Relaxed structures from a DFT study of an O vacancy holding one H in amorphous In-Ga-Zn oxide (In:Ga:Zn = 2:1:3)

They can include metastable forms and reference structures, such as a clean host or a free molecule. Learned potentials proposed many of the starting structures, and made any amorphous part.

A periodic cell (Ga12HIn24O89Zn36, charge +1), relaxed in r2SCAN:
162
Lattice="12.5601 0 0 0 12.5601 0 0 0 12.5601" pbc="T T T"
O 3.122 0.592 0.029
O 12.488 1.359 0.074
In 8.632 2.683 0.276
Zn 10.741 5.291 0.325
O 0.908 11.122 0.392
O 5.606 2.22 0.466
O 8.842 4.955 0.479
Zn 2.986 8.314 0.526
In 9.146 9.751 0.452
Ga 6.101 0.469 0.642
O 7.839 0.739 1.024
In 3.499 2.551 0.967
Zn 12.262 7.809 1.102
O 10.299 11.64 1.119
O 7.064 9.928 1.179
O 10.263 1.728 1.303
In 3.057 11.308 1.289
O 1.377 3.173 1.392
O 6.712 6.562 1.412
O 3.664 4.868 1.473
O 11.968 5.922 1.628
O 1.657 7.477 1.675
In 1.586 5.328 1.769
O 5.218 11.926 1.818
Zn 12.195 11.225 1.918
In 12.23 2.111 2.113
Ga 9.157 0.239 2.188
Ga 7.829 5.184 2.177
Zn 7.374 8.18 2.243
O 8.087 3.289 2.305
Zn 5.02 5.917 2.321
O 9.261 8.775 2.298
O 12.229 9.287 2.401
O 3.415 9.502 2.601
Ga 6.417 10.835 2.837
O 4.418 2.331 2.942
O 2.616 12.549 2.863
O 12.338 0.269 3.042
Zn 6.287 2.942 3.081
O 9.085 5.997 3.2
Zn 11.013 5.561 3.29
O 8.075 11.585 3.282
Zn 4.368 0.423 3.443
O 6.313 4.885 3.441
Ga 10.703 8.892 3.403
In 1.569 8.978 3.4
O 11.557 3.595 3.513
Zn 9.512 3.043 3.758
O 6.477 9.18 3.756
O 9.489 1.064 3.854
O 1.845 4.803 3.89
Zn 3.202 3.346 4.028
O 4.359 6.792 4.037
Zn 4.564 8.763 4.034
O 11.051 7.306 4.28
O 10.625 10.462 4.405
O 5.614 11.912 4.406
Zn 10.916 12.427 4.355
O 0.896 10.52 4.552
In 1.379 12.518 4.562
Zn 8.748 10.293 4.699
O 6.98 2.343 4.806
O 1.925 2.071 4.917
Zn 2.675 6.233 4.915
In 7.489 0.358 4.992
In 0.504 3.657 5.175
In 8.865 6.504 5.184
O 1.675 7.872 5.179
O 9.387 4.24 5.324
In 5.638 5.569 5.311
O 4.205 4.015 5.625
Zn 12.384 7.472 5.645
O 8.854 8.611 5.692
O 4.645 9.322 5.998
Zn 12.138 10.445 5.961
O 2.867 12.191 6.043
O 11.977 12.427 5.957
O 12.289 5.536 6.079
O 6.923 6.915 6.081
O 7.613 11.097 6.125
Zn 4.702 11.454 6.117
Zn 5.684 2.832 6.246
Zn 8.206 3.019 6.348
In 6.784 9.013 6.279
Zn 3.255 1.546 6.37
O 8.784 1.082 6.608
O 11.809 2.705 6.577
O 5.213 1.115 6.693
Zn 10.704 1.104 6.783
O 6.633 4.376 6.928
O 2.992 6.312 6.921
O 11.7 8.797 6.922
In 10.649 4.449 7.065
In 3.032 8.444 7.144
O 1.647 3.812 7.226
O 9.508 6.285 7.219
Zn 9.884 8.254 7.339
Zn 3.531 4.435 7.439
O 1.72 9.954 7.669
Zn 8.363 11.915 7.697
In 0.962 5.656 7.786
O 8.955 3.62 8.148
O 2.682 1.521 8.194
O 4.665 11.542 8.182
In 2.445 11.878 8.152
In 0.572 2.209 8.292
In 7.823 5.49 8.324
O 7.098 9.426 8.312
O 10.116 11.368 8.444
Zn 5.679 0.684 8.521
Zn 0.287 9.023 8.511
O 0.514 0.059 8.62
O 10.85 1.545 8.837
O 11.921 4.556 8.833
H 3.979 4.161 8.943
O 1.087 7.266 8.968
Zn 5.375 10.009 9.004
O 7.562 0.41 9.121
O 3.849 8.689 9.117
O 9.421 8.43 9.247
Ga 11.422 12.413 9.276
In 8.875 2.073 9.534
O 6.708 6.76 9.619
Zn 3.265 2.647 9.713
Ga 10.024 10.104 9.745
Ga 7.579 8.466 9.905
O 11.796 9.635 9.959
O 5.032 1.709 10.062
O 9.104 5.567 10.124
Ga 10.821 4.958 10.23
O 1.289 2.214 10.336
Zn 4.894 7.443 10.259
O 2.7 11.653 10.306
Zn 2.956 9.698 10.583
O 6.002 9.118 10.705
Zn 7.864 12.238 10.937
Zn 4.274 0.12 10.977
O 7.586 2.951 11.02
In 1.229 6.874 10.979
Zn 10.221 7.669 10.983
O 8.873 10.587 11.083
O 11.757 11.941 11.076
O 11.598 6.399 11.218
O 9.385 0.994 11.325
Ga 5.69 3.05 11.305
In 1.293 0.246 11.438
O 3.64 3.358 11.545
O 3.471 7.05 11.541
O 1.386 8.865 11.524
O 11.051 3.753 11.647
O 5.776 4.908 11.589
O 6.028 12.013 11.645
In 7.547 5.95 11.66
O 8.401 7.926 11.681
Ga 12.472 10.033 11.68
In 0.55 3.339 11.872
O 1.46 5.19 12.103
Zn 3.852 5.233 12.052
Zn 5.785 10.074 12.329
Ga 10.81 0.487 12.379
O 3.826 9.944 12.417
O 11.132 8.939 12.456

A periodic cell (Ga12HIn24O89Zn36, charge +1), relaxed in HSE06:
162
Lattice="12.5601 0 0 0 12.5601 0 0 0 12.5601" pbc="T T T"
O 3.119 0.591 0.053
O 12.488 1.363 0.086
In 8.626 2.684 0.287
Zn 10.748 5.286 0.32
O 0.913 11.115 0.387
O 5.595 2.209 0.464
O 8.843 4.952 0.48
Zn 2.971 8.309 0.512
In 9.152 9.763 0.453
Ga 6.104 0.466 0.638
O 7.835 0.752 1.028
In 3.5 2.561 0.964
Zn 12.266 7.806 1.106
O 10.301 11.653 1.117
O 7.078 9.942 1.167
O 10.264 1.742 1.293
In 3.071 11.299 1.302
O 1.376 3.172 1.387
O 6.715 6.559 1.429
O 3.656 4.874 1.473
O 11.967 5.916 1.633
O 1.655 7.468 1.674
In 1.584 5.325 1.764
O 5.228 11.926 1.818
Zn 12.201 11.229 1.912
In 12.229 2.114 2.11
Ga 9.157 0.247 2.177
Ga 7.831 5.187 2.179
Zn 7.371 8.195 2.226
O 8.086 3.295 2.302
Zn 5.02 5.912 2.328
O 9.267 8.771 2.279
O 12.229 9.285 2.401
O 3.398 9.499 2.608
Ga 6.425 10.846 2.834
O 4.405 2.337 2.936
O 2.624 12.509 2.885
O 12.355 0.279 3.031
Zn 6.289 2.939 3.087
O 9.082 5.975 3.222
Zn 11.015 5.564 3.294
O 8.077 11.593 3.28
Zn 4.371 0.428 3.434
O 6.309 4.874 3.439
Ga 10.7 8.891 3.393
In 1.56 8.986 3.397
O 11.572 3.584 3.515
O 6.467 9.196 3.737
O 9.496 1.061 3.835
Zn 9.522 3.042 3.751
O 1.834 4.8 3.892
Zn 3.193 3.345 4.04
O 4.358 6.785 4.041
Zn 4.565 8.757 4.036
O 11.043 7.314 4.276
Zn 10.926 12.424 4.327
O 10.61 10.457 4.387
O 5.623 11.932 4.411
O 0.883 10.524 4.543
In 1.38 12.51 4.569
Zn 8.741 10.289 4.705
O 6.978 2.323 4.808
O 1.917 2.071 4.93
Zn 2.668 6.242 4.911
In 7.503 0.35 4.981
In 0.503 3.656 5.181
In 8.857 6.504 5.187
O 1.665 7.877 5.154
O 9.404 4.228 5.33
In 5.643 5.563 5.293
O 4.208 4.036 5.629
Zn 12.381 7.47 5.634
O 8.848 8.605 5.695
Zn 12.112 10.447 5.94
O 11.966 12.431 5.932
O 6.913 6.927 6.009
O 4.651 9.321 6.006
O 12.289 5.532 6.083
O 7.612 11.098 6.129
Zn 4.697 11.473 6.123
O 2.851 12.187 6.059
Zn 5.682 2.842 6.23
Zn 8.215 3.013 6.339
In 6.786 9.005 6.276
Zn 3.235 1.541 6.393
O 8.802 1.074 6.576
O 11.827 2.719 6.597
O 5.185 1.145 6.713
Zn 10.726 1.114 6.792
O 6.647 4.385 6.918
O 2.961 6.338 6.929
O 11.699 8.796 6.919
In 10.645 4.446 7.067
O 9.484 6.272 7.215
In 3.047 8.454 7.152
O 1.648 3.821 7.257
Zn 9.883 8.242 7.34
Zn 3.525 4.469 7.44
O 1.742 9.94 7.705
Zn 8.389 11.947 7.682
In 0.944 5.655 7.788
O 8.954 3.6 8.149
O 2.671 1.516 8.216
O 4.659 11.546 8.196
In 2.437 11.876 8.164
In 0.587 2.203 8.297
In 7.83 5.456 8.334
O 7.085 9.377 8.299
Zn 5.674 0.689 8.527
Zn 0.283 9.007 8.509
O 10.118 11.38 8.463
O 0.499 0.063 8.562
O 10.846 1.544 8.845
O 11.897 4.583 8.822
H 3.998 4.171 8.947
O 1.059 7.241 8.986
Zn 5.38 9.995 8.986
O 7.569 0.425 9.113
O 3.85 8.689 9.121
O 9.423 8.442 9.252
Ga 11.435 12.421 9.28
In 8.884 2.074 9.548
O 6.715 6.733 9.607
Zn 3.267 2.649 9.721
Ga 10.025 10.112 9.751
Ga 7.577 8.435 9.895
O 11.798 9.657 9.959
O 5.029 1.711 10.075
O 9.099 5.535 10.122
Ga 10.827 4.969 10.235
O 1.277 2.201 10.348
Zn 4.895 7.443 10.254
O 2.68 11.665 10.316
Zn 2.947 9.705 10.587
O 6.013 9.105 10.698
Zn 7.869 12.239 10.924
Zn 4.265 0.125 10.992
O 7.592 2.933 11.037
In 1.23 6.865 10.982
Zn 10.224 7.688 10.993
O 8.888 10.592 11.097
O 11.779 11.961 11.074
O 11.587 6.407 11.225
O 9.39 0.994 11.325
Ga 5.694 3.044 11.313
In 1.298 0.248 11.477
O 3.467 7.039 11.534
O 1.379 8.852 11.522
O 3.641 3.36 11.555
O 11.078 3.763 11.639
O 5.796 4.899 11.589
In 7.565 5.931 11.65
O 6.029 12.017 11.644
O 8.395 7.905 11.669
Ga 12.475 10.032 11.677
In 0.558 3.336 11.874
O 1.439 5.19 12.104
Zn 3.872 5.232 12.058
Zn 5.791 10.074 12.314
Ga 10.813 0.497 12.376
O 3.825 9.945 12.426
O 11.133 8.951 12.455

A periodic cell (Ga12HIn24O89Zn36, net moment 1 μB), relaxed in r2SCAN:
162
Lattice="12.5601 0 0 0 12.5601 0 0 0 12.5601" pbc="T T T"
O 3.157 0.593 0.05
O 0.015 1.426 0.165
In 8.676 2.683 0.344
Zn 2.9 8.271 0.343
O 0.939 11.064 0.304
O 5.594 2.257 0.43
Zn 10.806 5.144 0.43
In 9.193 9.756 0.418
O 8.886 4.945 0.505
Ga 6.095 0.498 0.654
In 3.511 2.561 0.983
O 7.827 0.785 1.053
Zn 12.334 7.866 1.064
O 10.274 11.663 1.054
O 7.096 9.918 1.163
O 10.309 1.763 1.348
In 3.087 11.269 1.301
O 1.445 3.269 1.414
O 6.701 6.539 1.436
O 3.714 4.92 1.492
O 11.941 6.034 1.609
O 1.709 7.58 1.713
In 1.615 5.428 1.775
Zn 12.174 11.204 1.782
O 5.231 11.921 1.805
Ga 9.165 0.245 2.189
Ga 7.816 5.215 2.2
Zn 7.425 8.172 2.23
In 12.424 2.105 2.253
O 7.992 3.344 2.327
O 9.32 8.785 2.256
Zn 5.033 5.948 2.423
O 12.273 9.333 2.405
O 3.442 9.6 2.708
Ga 6.419 10.819 2.829
O 2.583 12.548 2.819
O 4.399 2.32 2.931
O 12.271 0.147 2.96
Zn 6.208 3.054 3.213
O 9.037 6.12 3.197
Zn 10.968 5.683 3.269
O 8.064 11.588 3.294
Zn 4.322 0.41 3.445
O 11.417 3.717 3.397
Ga 10.748 8.881 3.394
In 1.602 9.006 3.466
Zn 9.509 3.055 3.695
O 6.305 4.978 3.657
O 6.489 9.155 3.737
O 9.471 1.081 3.85
Zn 2.973 3.237 3.92
O 1.774 4.874 3.885
O 4.289 6.821 4.064
Zn 4.56 8.808 4.103
O 1.304 2.152 4.158
O 11.204 7.34 4.27
Zn 10.871 12.382 4.283
O 10.596 10.419 4.429
O 5.565 11.879 4.385
In 1.338 0.01 4.527
Zn 8.706 10.226 4.684
O 1.032 10.534 4.687
O 7.022 2.378 4.84
Zn 2.6 6.243 4.91
In 7.409 0.314 5.066
In 0.289 3.718 5.091
In 8.6 6.391 5.183
O 9.275 4.277 5.296
O 1.716 7.89 5.319
O 4.077 3.583 5.543
In 5.293 5.525 5.484
O 8.738 8.493 5.632
Zn 12.396 7.455 5.773
Zn 12.118 10.464 5.923
O 11.987 12.433 5.858
O 2.913 0.237 5.974
O 4.631 9.28 6.049
O 7.626 11.006 6.138
O 12.395 5.545 6.22
Zn 4.736 11.79 6.186
Zn 5.645 2.668 6.255
Zn 8.326 2.834 6.263
O 6.786 6.751 6.266
In 6.723 8.958 6.311
O 11.538 2.769 6.454
O 8.835 0.965 6.589
Zn 2.989 2.16 6.555
O 5.89 0.869 6.708
Zn 10.724 1.031 6.712
O 3.377 6.128 6.867
O 11.635 8.862 6.909
O 1.536 3.438 7.013
In 10.572 4.543 7.051
O 9.413 6.292 7.202
In 2.985 8.44 7.194
O 5.997 4.384 7.333
Zn 9.83 8.248 7.273
O 1.803 10.126 7.682
Zn 8.296 11.911 7.721
In 1.294 5.411 7.793
O 8.738 3.604 8.029
Zn 4.215 4.699 8.066
In 2.483 12.068 8.1
O 4.646 11.572 8.194
O 3.289 1.528 8.332
In 7.696 5.49 8.266
O 7.126 9.391 8.325
O 0.523 0.263 8.413
In 0.224 2.393 8.365
Zn 0.33 9.1 8.405
O 10.131 11.429 8.424
O 1.322 7.402 8.5
Zn 5.603 0.767 8.6
O 11.895 4.398 8.747
O 10.798 1.55 8.819
Zn 5.411 10.033 8.963
O 3.903 8.72 9.117
O 7.572 0.421 9.188
O 9.475 8.461 9.22
Ga 11.502 12.425 9.228
In 8.863 2.092 9.515
H 1.917 5.106 9.564
O 6.753 6.759 9.672
Ga 10.074 10.134 9.692
Zn 3.216 2.651 9.846
Ga 7.645 8.488 9.937
O 11.899 9.852 9.85
O 9.165 5.488 10.063
O 5.107 1.8 10.207
Ga 10.934 4.992 10.201
O 1.197 2.187 10.272
Zn 4.958 7.498 10.264
O 2.691 11.743 10.284
Zn 2.972 9.797 10.495
In 1.392 6.799 10.609
O 11.785 6.561 10.697
O 6.061 9.151 10.71
Zn 10.284 7.636 10.946
Zn 4.291 0.14 11.001
O 7.734 3.091 11.047
O 8.896 10.561 11.042
O 11.813 12.096 11.04
Zn 7.923 12.243 10.973
Ga 5.894 3.049 11.309
O 1.447 8.79 11.348
O 9.405 1.062 11.362
In 1.303 0.291 11.491
O 5.756 4.865 11.546
O 3.528 7.012 11.456
O 3.211 3.428 11.616
O 11.265 3.863 11.645
In 7.632 5.852 11.585
Ga 0.01 9.984 11.587
O 8.482 7.867 11.667
O 6.051 12.03 11.659
In 0.824 3.453 11.873
Zn 3.864 5.228 12.08
O 1.35 5.445 12.206
Zn 5.787 10.086 12.338
Ga 10.881 0.603 12.395
O 11.203 8.943 12.372
O 3.819 9.928 12.394

A periodic cell (Ga12HIn24O89Zn36, net moment 1 μB), relaxed in HSE06:
162
Lattice="12.5601 0 0 0 12.5601 0 0 0 12.5601" pbc="T T T"
O 3.145 0.586 0.067
O 0.017 1.425 0.177
In 8.673 2.686 0.348
Zn 2.893 8.255 0.336
O 0.934 11.055 0.296
O 5.58 2.241 0.426
Zn 10.805 5.139 0.42
In 9.203 9.774 0.43
O 8.881 4.947 0.493
Ga 6.099 0.492 0.653
O 7.826 0.794 1.049
In 3.506 2.56 0.978
Zn 12.337 7.857 1.079
O 10.273 11.679 1.061
O 7.109 9.935 1.157
O 10.307 1.781 1.333
In 3.098 11.255 1.312
O 1.445 3.264 1.414
O 3.705 4.925 1.489
O 6.698 6.547 1.468
O 11.939 6.023 1.606
O 1.709 7.57 1.721
In 1.615 5.424 1.769
Zn 12.178 11.208 1.781
O 5.239 11.922 1.809
Ga 9.162 0.261 2.184
Ga 7.817 5.223 2.193
Zn 7.417 8.192 2.22
O 9.324 8.784 2.246
In 12.428 2.108 2.256
O 7.995 3.356 2.314
Zn 5.032 5.938 2.425
O 12.273 9.332 2.41
O 3.426 9.591 2.72
Ga 6.425 10.832 2.833
O 2.585 12.514 2.829
O 4.389 2.326 2.918
O 12.285 0.159 2.952
Zn 6.216 3.048 3.21
O 9.041 6.097 3.209
Zn 10.977 5.685 3.268
O 8.055 11.611 3.305
Zn 4.319 0.417 3.429
O 11.435 3.71 3.4
Ga 10.743 8.884 3.39
In 1.594 9.011 3.469
Zn 9.521 3.059 3.681
O 6.296 4.96 3.653
O 6.478 9.174 3.727
O 9.492 1.088 3.828
Zn 2.971 3.247 3.919
O 1.763 4.878 3.879
O 4.29 6.801 4.07
Zn 4.558 8.795 4.109
O 1.309 2.152 4.172
O 11.196 7.348 4.268
Zn 10.882 12.383 4.269
O 10.581 10.42 4.417
O 5.56 11.904 4.398
In 1.339 0.009 4.527
Zn 8.699 10.235 4.7
O 1.02 10.541 4.673
O 7.027 2.361 4.834
Zn 2.596 6.247 4.911
In 7.4 0.307 5.075
In 0.293 3.714 5.095
In 8.615 6.39 5.182
O 9.287 4.275 5.299
O 1.709 7.897 5.307
In 5.307 5.526 5.465
O 4.07 3.586 5.55
O 8.731 8.489 5.633
Zn 12.395 7.453 5.766
O 11.987 12.434 5.845
Zn 12.106 10.466 5.905
O 2.893 0.245 5.983
O 4.637 9.194 6.062
Zn 5.653 2.689 6.24
Zn 8.351 2.817 6.248
O 12.396 5.54 6.22
O 6.8 6.742 6.223
O 7.618 11.005 6.15
Zn 4.726 11.881 6.2
In 6.721 8.94 6.304
O 11.546 2.782 6.458
O 8.859 0.948 6.551
Zn 2.968 2.166 6.574
O 5.907 0.902 6.73
Zn 10.75 1.041 6.718
O 3.344 6.135 6.872
O 11.634 8.864 6.907
O 1.523 3.446 7.031
In 10.573 4.542 7.049
O 9.41 6.282 7.198
In 2.979 8.436 7.205
O 6.005 4.408 7.311
Zn 9.828 8.247 7.276
O 1.814 10.125 7.7
Zn 8.325 11.937 7.712
In 1.288 5.419 7.79
O 8.731 3.589 8.022
Zn 4.217 4.719 8.041
In 2.473 12.071 8.116
In 7.704 5.473 8.248
O 4.643 11.578 8.195
O 3.272 1.514 8.341
O 7.108 9.338 8.31
O 0.514 0.284 8.402
In 0.223 2.408 8.38
Zn 0.325 9.104 8.406
O 1.313 7.397 8.513
O 10.14 11.443 8.45
Zn 5.613 0.764 8.617
O 11.887 4.404 8.739
O 10.796 1.568 8.82
Zn 5.407 10.013 8.929
O 3.894 8.724 9.122
O 7.591 0.436 9.188
O 9.473 8.485 9.222
Ga 11.505 12.453 9.239
In 8.869 2.105 9.526
H 1.912 5.099 9.56
O 6.756 6.728 9.652
Ga 10.079 10.148 9.711
Zn 3.201 2.639 9.856
Ga 7.638 8.454 9.923
O 11.898 9.85 9.869
O 9.166 5.451 10.043
O 5.098 1.801 10.214
Ga 10.942 4.994 10.197
O 1.185 2.186 10.287
Zn 4.955 7.504 10.264
O 2.676 11.747 10.296
Zn 2.963 9.798 10.507
In 1.385 6.786 10.613
O 11.777 6.56 10.704
O 6.069 9.139 10.699
Zn 10.288 7.657 10.946
Zn 4.279 0.146 11.02
O 11.818 12.12 11.038
Zn 7.934 12.251 10.972
O 7.732 3.074 11.06
O 8.918 10.572 11.069
Ga 5.893 3.041 11.316
O 9.412 1.073 11.36
O 3.524 6.997 11.448
O 1.444 8.771 11.353
In 1.296 0.286 11.512
O 5.777 4.856 11.549
In 7.653 5.824 11.549
O 3.21 3.424 11.627
O 11.282 3.869 11.635
O 8.472 7.838 11.641
Ga 0.014 9.964 11.597
O 6.052 12.035 11.66
In 0.827 3.451 11.881
Zn 3.882 5.221 12.082
O 1.339 5.438 12.205
Zn 5.797 10.085 12.321
Ga 10.881 0.616 12.395
O 11.199 8.941 12.382
O 3.82 9.922 12.41

A periodic cell (Ga12HIn24O89Zn36, charge -1), relaxed in r2SCAN:
162
Lattice="12.5601 0 0 0 12.5601 0 0 0 12.5601" pbc="T T T"
O 3.128 0.571 0.018
O 12.525 1.347 0.135
In 8.698 2.713 0.305
O 0.939 11.046 0.331
Zn 10.767 5.335 0.395
Zn 2.928 8.284 0.379
O 5.581 2.197 0.499
O 8.865 4.981 0.532
In 9.188 9.744 0.462
Ga 6.124 0.466 0.649
O 7.86 0.755 1.021
In 3.48 2.5 1
Zn 12.323 7.81 1.06
O 10.296 11.641 1.116
O 7.085 9.915 1.173
O 10.286 1.727 1.35
In 3.08 11.299 1.288
O 1.395 3.164 1.483
O 6.751 6.544 1.458
O 3.699 4.848 1.551
O 11.989 5.97 1.685
O 1.708 7.526 1.669
In 1.608 5.369 1.805
O 5.226 11.917 1.8
Zn 12.203 11.226 1.854
Ga 9.151 0.244 2.211
In 12.239 2.137 2.203
Ga 7.868 5.204 2.242
O 8.054 3.321 2.33
Zn 7.416 8.184 2.268
O 9.321 8.753 2.298
Zn 5.067 5.918 2.387
O 12.257 9.318 2.352
O 3.434 9.626 2.657
O 2.603 0.062 2.811
Ga 6.419 10.837 2.84
O 12.328 0.239 3.006
O 4.395 2.332 2.978
Zn 6.246 3.015 3.144
O 9.118 6.049 3.268
O 8.073 11.591 3.285
Zn 11.065 5.668 3.379
Ga 10.78 8.859 3.419
In 1.578 9.013 3.369
Zn 4.352 0.408 3.468
O 11.495 3.662 3.544
O 6.33 4.937 3.621
Zn 9.484 3.05 3.789
O 6.505 9.176 3.755
O 9.486 1.081 3.864
Zn 3.069 3.329 3.946
O 1.819 4.87 3.921
O 4.4 6.864 3.961
Zn 4.561 8.828 4.061
O 11.325 7.368 4.316
O 10.616 10.476 4.339
Zn 10.904 12.442 4.328
O 5.603 11.868 4.372
In 1.379 -0.001 4.535
Zn 8.746 10.225 4.64
O 0.947 10.557 4.569
O 1.632 2.17 4.764
O 6.97 2.316 4.786
Zn 2.722 6.295 4.842
In 7.431 0.318 5.087
O 1.799 7.929 5.113
In 8.678 6.383 5.247
In 0.401 3.828 5.252
O 9.278 4.216 5.367
In 5.431 5.575 5.492
O 8.806 8.507 5.601
O 4.019 3.586 5.736
Zn 12.535 7.493 5.894
Zn 12.083 10.497 5.874
O 11.993 12.471 5.912
O 4.663 9.421 6.014
O 2.988 12.541 5.966
O 7.696 11.014 6.123
Zn 5.592 2.597 6.233
O 6.849 6.857 6.242
Zn 4.753 11.605 6.185
Zn 2.906 1.932 6.323
O 12.19 5.545 6.287
In 6.77 8.989 6.276
Zn 8.097 2.959 6.363
O 8.824 1.049 6.618
O 11.766 2.738 6.617
O 3.684 6.272 6.621
O 5.844 0.808 6.71
Zn 10.722 1.113 6.77
O 11.542 8.983 6.888
O 6.438 4.271 6.965
In 10.536 4.435 7.116
In 2.994 8.446 7.059
O 1.588 3.927 7.295
O 9.399 6.262 7.273
Zn 9.838 8.221 7.285
Zn 3.473 4.538 7.5
O 1.828 10.149 7.62
O 1.142 7.546 7.67
Zn 8.392 11.902 7.692
O 8.809 3.572 8.139
In 2.477 12.036 8.111
O 2.698 1.634 8.189
In 7.673 5.445 8.313
In 0.79 5.614 8.251
Zn 0.325 9.198 8.335
O 7.083 9.406 8.313
O 4.637 11.587 8.276
In 0.473 2.311 8.379
O 10.147 11.376 8.461
O 0.515 0.164 8.61
Zn 5.781 0.644 8.611
O 10.826 1.557 8.864
O 11.709 4.372 8.931
H 3.961 4.197 8.992
Zn 5.339 9.981 8.965
O 3.811 8.654 9.085
O 7.646 0.335 9.193
O 9.429 8.416 9.249
Ga 11.434 12.435 9.287
In 8.862 2.051 9.557
O 6.677 6.76 9.645
Zn 3.267 2.716 9.739
Ga 10.084 10.077 9.722
Ga 7.577 8.463 9.906
O 11.88 9.643 9.888
O 5.033 1.714 10.069
O 8.969 5.442 10.141
Zn 4.892 7.445 10.224
O 2.676 11.682 10.289
O 1.277 2.263 10.384
Ga 10.681 4.867 10.354
Zn 2.93 9.729 10.502
In 1.43 6.652 10.725
O 5.995 9.129 10.693
Zn 4.282 0.096 10.967
Zn 10.215 7.654 10.988
Zn 7.934 12.209 11.009
O 7.586 2.879 11.076
O 8.943 10.556 11.087
O 11.784 11.955 11.072
Ga 5.7 3.015 11.347
O 11.487 6.314 11.253
In 1.288 0.25 11.442
O 9.428 0.998 11.359
O 1.418 8.703 11.4
O 3.547 6.975 11.539
O 3.637 3.347 11.595
O 5.809 4.863 11.643
Ga 12.552 9.94 11.618
O 6.051 12.01 11.649
In 7.545 5.948 11.702
O 8.392 7.917 11.683
O 11.004 3.692 11.786
In 0.544 3.359 11.956
Zn 3.916 5.199 12.148
O 1.412 5.212 12.243
Zn 5.781 10.063 12.33
Ga 10.847 0.495 12.407
O 11.168 8.92 12.404
O 3.809 9.933 12.378

A periodic cell (Ga12HIn24O89Zn36, charge -1), relaxed in HSE06:
162
Lattice="12.5601 0 0 0 12.5601 0 0 0 12.5601" pbc="T T T"
O 3.12 0.568 0.039
O 12.525 1.354 0.145
In 8.678 2.714 0.318
O 0.939 11.037 0.318
Zn 10.775 5.324 0.385
Zn 2.92 8.277 0.372
O 5.568 2.181 0.49
O 8.865 4.972 0.532
In 9.203 9.77 0.473
Ga 6.126 0.461 0.645
O 7.853 0.769 1.029
In 3.481 2.507 0.994
Zn 12.33 7.801 1.07
O 10.295 11.663 1.119
O 7.105 9.934 1.163
O 10.283 1.752 1.331
In 3.094 11.288 1.297
O 1.398 3.159 1.478
O 6.753 6.542 1.481
O 3.695 4.856 1.553
O 11.989 5.961 1.687
O 1.71 7.517 1.677
In 1.609 5.363 1.801
Zn 12.209 11.234 1.844
O 5.234 11.915 1.8
Ga 9.147 0.262 2.208
In 12.235 2.142 2.196
Ga 7.87 5.211 2.244
O 8.044 3.335 2.331
Zn 7.416 8.201 2.251
O 9.331 8.755 2.282
O 12.263 9.322 2.349
Zn 5.068 5.916 2.404
O 3.415 9.62 2.661
O 2.603 0.019 2.828
Ga 6.427 10.85 2.841
O 12.343 0.252 2.992
O 4.383 2.334 2.966
Zn 6.242 3.022 3.166
O 9.115 6.037 3.287
O 8.066 11.617 3.298
Zn 11.068 5.677 3.381
Ga 10.783 8.866 3.409
In 1.571 9.017 3.373
Zn 4.35 0.41 3.454
O 11.511 3.656 3.542
O 6.315 4.933 3.64
O 6.498 9.192 3.737
O 9.512 1.094 3.838
Zn 9.497 3.057 3.779
O 1.814 4.866 3.921
Zn 3.058 3.318 3.958
O 4.396 6.864 3.967
Zn 4.561 8.828 4.064
O 11.336 7.383 4.302
O 10.6 10.476 4.324
Zn 10.913 12.443 4.303
O 5.596 11.875 4.375
In 1.374 12.55 4.538
O 0.93 10.558 4.563
Zn 8.738 10.232 4.651
O 1.622 2.163 4.775
O 6.976 2.303 4.794
Zn 2.716 6.301 4.838
In 7.402 0.308 5.104
O 1.802 7.938 5.108
In 0.399 3.822 5.255
In 8.667 6.382 5.252
O 9.29 4.216 5.37
In 5.424 5.587 5.495
O 8.801 8.505 5.603
O 4.01 3.56 5.746
Zn 12.537 7.49 5.889
Zn 12.057 10.499 5.858
O 11.982 12.471 5.891
O 4.663 9.412 6.024
O 2.963 12.527 5.982
O 7.686 11.011 6.133
Zn 5.612 2.618 6.242
O 6.84 6.875 6.181
Zn 4.735 11.611 6.192
Zn 2.901 1.915 6.327
Zn 8.127 2.943 6.348
O 12.186 5.536 6.274
In 6.767 8.985 6.271
O 8.84 1.03 6.583
O 11.774 2.75 6.631
O 3.686 6.268 6.616
O 5.833 0.819 6.717
Zn 10.742 1.119 6.778
O 11.539 8.982 6.887
O 6.439 4.295 6.965
In 10.537 4.44 7.112
In 2.987 8.446 7.065
O 1.576 3.937 7.318
O 9.377 6.253 7.271
Zn 9.829 8.22 7.288
Zn 3.465 4.535 7.491
O 1.144 7.538 7.66
O 1.847 10.142 7.66
Zn 8.419 11.923 7.684
O 8.809 3.55 8.129
In 2.466 12.039 8.126
O 2.688 1.634 8.195
In 7.683 5.412 8.322
In 0.779 5.621 8.256
Zn 0.32 9.193 8.329
O 7.071 9.363 8.301
O 4.627 11.587 8.293
In 0.486 2.313 8.379
O 10.153 11.388 8.484
O 0.497 0.178 8.556
Zn 5.781 0.634 8.617
O 10.819 1.566 8.869
O 11.694 4.404 8.916
Zn 5.339 9.963 8.943
H 3.96 4.209 9.001
O 3.811 8.648 9.085
O 7.655 0.35 9.186
O 9.432 8.435 9.256
Ga 11.443 12.455 9.293
In 8.867 2.057 9.57
O 6.684 6.734 9.629
Zn 3.265 2.716 9.744
Ga 10.092 10.088 9.737
Ga 7.574 8.434 9.895
O 11.888 9.665 9.896
O 5.028 1.714 10.075
O 8.959 5.391 10.135
Zn 4.898 7.441 10.212
O 2.656 11.694 10.3
O 1.267 2.251 10.39
Ga 10.687 4.875 10.353
Zn 2.925 9.734 10.501
In 1.475 6.628 10.722
O 6.003 9.117 10.683
Zn 4.27 0.104 10.981
Zn 10.211 7.677 11.005
Zn 7.939 12.209 10.996
O 7.587 2.863 11.089
O 8.96 10.561 11.107
O 11.796 11.99 11.068
Ga 5.701 3.006 11.349
O 11.456 6.32 11.258
O 9.425 1.001 11.358
O 1.424 8.682 11.393
In 1.286 0.247 11.476
O 3.557 6.962 11.536
O 3.637 3.35 11.605
O 5.832 4.851 11.642
Ga 0.005 9.92 11.62
O 6.052 12.012 11.648
In 7.565 5.924 11.687
O 8.377 7.893 11.667
O 11.035 3.698 11.769
In 0.555 3.358 11.953
O 1.394 5.212 12.249
Zn 3.951 5.196 12.163
Zn 5.792 10.062 12.315
Ga 10.845 0.515 12.402
O 11.17 8.927 12.409
O 3.811 9.931 12.388
